Relaxed crystal structures

LiSrBeSi (Cmcm), relaxed in r2SCAN+rVV10:
{"group": "Cmcm", "cell": {"a": 4.491, "b": 16.979, "c": 4.382}, "sites": [["Sr", "4c", 0, 0.1072, 0.25], ["Si", "4c", 0, 0.3347, 0.25], ["Be", "4c", 0, 0.4616, 0.25], ["Li", "4c", 0, 0.7512, 0.25]]}

LiSrB2 (I4/mmm), relaxed in r2SCAN+rVV10:
{"group": "I4/mmm", "cell": {"a": 4.357, "c": 14.601}, "sites": [["Sr", "4e", 0, 0, 0.3835], ["Li", "4e", 0, 0, 0.1307], ["B", "8i", 0.2979, 0, 0]]}

LiSrB2 (P4/mmm), relaxed in r2SCAN+rVV10:
{"group": "P4/mmm", "cell": {"a": 4.172, "c": 28.638}, "sites": [["Sr", "1c", 0.5, 0.5, 0], ["Sr", "2h", 0.5, 0.5, 0.1393], ["Sr", "2g", 0, 0, 0.3867], ["Sr", "1d", 0.5, 0.5, 0.5], ["B", "2g", 0, 0, 0.0297], ["B", "8s", 0.2963, 0, 0.0733], ["B", "2g", 0, 0, 0.1182], ["Li", "2g", 0, 0, 0.2024], ["Li", "4i", 0, 0.5, 0.2798]]}

Li5Sr3Si4 (P-6), relaxed in r2SCAN+rVV10:
{"group": "P-6", "cell": {"a": 8.509, "c": 4.552}, "sites": [["Si", "1a", 0, 0, 0], ["Si", "3j", 0.3063, 0.0496, 0], ["Sr", "3k", 0.7034, 0.9355, 0.5], ["Li", "3k", 0.4672, 0.1167, 0.5], ["Li", "1e", "2/3", "1/3", 0], ["Li", "1c", "1/3", "2/3", 0]]}

Sr2BeAl (R3m), relaxed in r2SCAN+rVV10:
{"group": "R3m", "cell": {"a": 4.324, "c": 24.754}, "sites": [["Sr", "3a", 0, 0, 0], ["Sr", "3a", 0, 0, 0.175], ["Be", "3a", 0, 0, 0.4207], ["Al", "3a", 0, 0, 0.7541]]}

LiSrAl2 (Cmcm), relaxed in r2SCAN+rVV10:
{"group": "Cmcm", "cell": {"a": 4.346, "b": 11.392, "c": 7.634}, "sites": [["Sr", "4c", 0, 0.4703, 0.25], ["Li", "4c", 0, 0.7525, 0.25], ["Al", "8f", 0, 0.1901, 0.07]]}

SrBe2B (Cmmm), relaxed in r2SCAN+rVV10:
{"group": "Cmmm", "cell": {"a": 4.548, "b": 5.755, "c": 4.909}, "sites": [["B", "2a", 0, 0, 0], ["Be", "4e", 0.25, 0.25, 0], ["Sr", "2c", 0.5, 0, 0.5]]}

SrBe2B (C2/m), relaxed in r2SCAN+rVV10:
{"group": "C2/m", "cell": {"a": 7.234, "b": 9.91, "c": 3.641, "beta": 102.8}, "sites": [["Sr", "4g", 0, 0.2304, 0], ["Be", "2c", 0, 0, 0.5], ["Be", "2d", 0, 0.5, 0.5], ["Be", "4i", 0.3001, 0, 0.9225], ["B", "4i", 0.2374, 0, 0.3979]]}

Sr4Be6AlSi (P-6m2), relaxed in r2SCAN+rVV10:
{"group": "P-6m2", "cell": {"a": 8.075, "c": 4.71}, "sites": [["Sr", "1b", 0, 0, 0.5], ["Sr", "3k", 0.4962, 0.5038, 0.5], ["Be", "3j", 0.1721, 0.8279, 0], ["Be", "3j", 0.848, 0.152, 0], ["Si", "1c", "1/3", "2/3", 0], ["Al", "1e", "2/3", "1/3", 0]]}

SrCaCuSi (R3m), relaxed in r2SCAN+rVV10:
{"group": "R3m", "cell": {"a": 4.159, "c": 23.186}, "sites": [["Sr", "3a", 0, 0, 0], ["Ca", "3a", 0, 0, 0.1721], ["Cu", "3a", 0, 0, 0.4256], ["Si", "3a", 0, 0, 0.7584]]}

Sr2BeAl (R3m), relaxed in LDA:
{"group": "R3m", "cell": {"a": 4.213, "c": 24.212}, "sites": [["Sr", "3a", 0, 0, 0], ["Sr", "3a", 0, 0, 0.1772], ["Be", "3a", 0, 0, 0.4218], ["Al", "3a", 0, 0, 0.7553]]}
